Relaxed structures from a DFT study of AlH(CH3)Cl adsorbed on Al/Co-terminated CoAl(110)

They can include metastable forms and reference structures, such as a clean host or a free molecule. Learned potentials proposed many of the starting structures, and made any amorphous part.

A slab (Al33CClCo32H4), relaxed in rev-vdW-DF2 with the first 32 atoms held:
71
Lattice="9.8332 0 0 -3.2777 9.2708 0 0 0 25" pbc="T T F"
Al 0 0 6
Co 2.458 0 6
Al 4.917 0 6
Co 7.375 0 6
Co -0.819 2.318 6
Al 1.639 2.318 6
Co 4.097 2.318 6
Al 6.555 2.318 6
Al -1.639 4.635 6
Co 0.819 4.635 6
Al 3.278 4.635 6
Co 5.736 4.635 6
Co -2.458 6.953 6
Al 0 6.953 6
Co 2.458 6.953 6
Al 4.917 6.953 6
Co 0.819 1.159 8.007
Al 3.278 1.159 8.007
Co 5.736 1.159 8.007
Al 8.194 1.159 8.007
Al 0 3.477 8.007
Co 2.458 3.477 8.007
Al 4.917 3.477 8.007
Co 7.375 3.477 8.007
Co -0.819 5.794 8.007
Al 1.639 5.794 8.007
Co 4.097 5.794 8.007
Al 6.555 5.794 8.007
Al -1.639 8.112 8.007
Co 0.819 8.112 8.007
Al 3.278 8.112 8.007
Co 5.736 8.112 8.007
Co 2.44 0.001 10.027
Al 4.918 0.006 10.001
Co -0.803 2.307 10.001
Al 1.642 2.318 10.03
Co 4.089 2.324 9.996
Al 6.549 2.323 10.012
Co 0.824 4.628 9.994
Al 3.28 4.642 10.022
Co 5.732 4.641 9.999
Al 8.19 4.631 10
Al 0.006 6.95 10.016
Co -2.453 6.956 10.012
Co 2.464 6.956 9.997
Al 4.918 6.954 10.021
Co 4.093 9.268 9.985
Al 6.553 9.265 10.033
Co 5.712 1.16 11.932
Co 2.463 3.494 11.943
Co 7.371 3.498 11.928
Co -0.819 5.747 11.915
Co 0.862 8.132 11.913
Co 4.101 5.811 11.952
Co 5.748 8.136 11.977
Co 0.813 1.168 12.059
Al 3.276 1.16 12.115
Al 8.142 1.179 12.059
Al -0.016 3.463 12.129
Al 4.925 3.484 12.144
Al 1.639 5.806 12.121
Al 6.545 5.814 12.158
Al -1.587 8.058 12.189
Al 3.309 8.129 12.171
H 1.085 1.48 13.533
Al 6.527 9.206 14.043
Cl -1.494 7.988 14.731
H 7.997 1.204 15.378
C 8.816 0.513 15.632
H 5.1 8.917 16.15
H -0.342 1.024 16.338

A slab (Al33CClCo32H4), relaxed in rev-vdW-DF2 with the first 32 atoms held:
71
Lattice="9.8332 0 0 -3.2777 9.2708 0 0 0 25" pbc="T T F"
Al 0 0 6
Co 2.458 0 6
Al 4.917 0 6
Co 7.375 0 6
Co -0.819 2.318 6
Al 1.639 2.318 6
Co 4.097 2.318 6
Al 6.555 2.318 6
Al -1.639 4.635 6
Co 0.819 4.635 6
Al 3.278 4.635 6
Co 5.736 4.635 6
Co -2.458 6.953 6
Al 0 6.953 6
Co 2.458 6.953 6
Al 4.917 6.953 6
Co 0.819 1.159 8.007
Al 3.278 1.159 8.007
Co 5.736 1.159 8.007
Al 8.194 1.159 8.007
Al 0 3.477 8.007
Co 2.458 3.477 8.007
Al 4.917 3.477 8.007
Co 7.375 3.477 8.007
Co -0.819 5.794 8.007
Al 1.639 5.794 8.007
Co 4.097 5.794 8.007
Al 6.555 5.794 8.007
Al -1.639 8.112 8.007
Co 0.819 8.112 8.007
Al 3.278 8.112 8.007
Co 5.736 8.112 8.007
Co 7.365 0.008 9.992
Al 9.825 0.005 10.006
Co -0.82 2.324 9.998
Al 1.643 2.317 10.007
Co 4.108 2.311 9.992
Al 6.562 2.327 10.024
Co 0.806 4.639 10
Al 3.285 4.629 10.006
Co 5.742 4.637 9.998
Al 8.191 4.631 10.001
Co -2.45 6.942 10
Co 2.435 6.965 10.014
Al 4.914 6.957 10.007
Co -0.8 9.253 10.013
Al 1.636 9.267 10.049
Al 0.003 6.958 10.059
Co 0.814 1.161 11.927
Co 5.754 1.184 11.944
Co 2.481 3.466 11.93
Co 4.101 5.79 11.927
Co 5.718 8.13 11.93
Co 7.41 3.526 11.973
Co -0.838 5.769 12.027
Al 3.252 1.187 12.076
Al 0.05 3.451 12.121
Al 1.677 5.739 12.06
Al 6.514 5.833 12.121
Al -1.705 8.129 12.06
Al 3.313 8.097 12.076
Al 8.203 1.177 12.15
Al 4.931 3.491 12.15
Co 0.825 8.121 12.187
H -1.617 4.657 12.977
Al -0.098 6.816 13.957
H 5.006 0.12 14.123
C 1.105 8.517 14.369
H 1.757 7.89 15.006
H 0.298 8.927 15.005
Cl -0.559 6.162 15.919

A slab (Al33CClCo32H4), relaxed in rev-vdW-DF2 with the first 32 atoms held:
71
Lattice="9.8332 0 0 -3.2777 9.2708 0 0 0 25" pbc="T T F"
Al 0 0 6
Co 2.458 0 6
Al 4.917 0 6
Co 7.375 0 6
Co -0.819 2.318 6
Al 1.639 2.318 6
Co 4.097 2.318 6
Al 6.555 2.318 6
Al -1.639 4.635 6
Co 0.819 4.635 6
Al 3.278 4.635 6
Co 5.736 4.635 6
Co -2.458 6.953 6
Al 0 6.953 6
Co 2.458 6.953 6
Al 4.917 6.953 6
Co 0.819 1.159 8.007
Al 3.278 1.159 8.007
Co 5.736 1.159 8.007
Al 8.194 1.159 8.007
Al 0 3.477 8.007
Co 2.458 3.477 8.007
Al 4.917 3.477 8.007
Co 7.375 3.477 8.007
Co -0.819 5.794 8.007
Al 1.639 5.794 8.007
Co 4.097 5.794 8.007
Al 6.555 5.794 8.007
Al -1.639 8.112 8.007
Co 0.819 8.112 8.007
Al 3.278 8.112 8.007
Co 5.736 8.112 8.007
Co 7.355 0.01 10.014
Al 9.829 0.004 10.009
Al 1.633 2.321 10.008
Co 4.113 2.303 10.014
Al 6.554 2.315 10.042
Co 9.007 2.326 9.992
Al -1.632 4.645 10.02
Co 0.82 4.639 9.997
Al 3.284 4.633 10.008
Co 5.747 4.631 9.992
Al -0.003 6.949 10.006
Al 4.921 6.949 10.008
Co -2.454 6.955 9.997
Co 2.444 6.956 10.001
Co -0.812 9.258 10.001
Al 4.919 0.003 10.055
Co 0.805 1.176 11.932
Co 2.462 3.47 11.929
Co 7.397 3.506 11.938
Co 4.119 5.785 11.932
Co 5.732 8.113 11.93
Co -0.79 5.836 11.971
Co 0.806 8.094 12.043
Al 3.22 1.162 12.071
Co 5.745 1.166 12.108
Al 8.232 1.153 12.09
Al 0.014 3.494 12.149
Al 4.9 3.508 12.088
Al 1.688 5.761 12.107
Al 6.568 5.812 12.149
Al -1.685 8.146 12.109
Al 3.303 8.058 12.07
H 0.04 6.951 12.964
Al 1.391 8.904 14.116
Cl 5.936 1.493 14.472
H 0.338 7.323 15.838
C 0.966 8.223 15.898
H 1.89 7.971 16.442
H 0.434 8.987 16.487
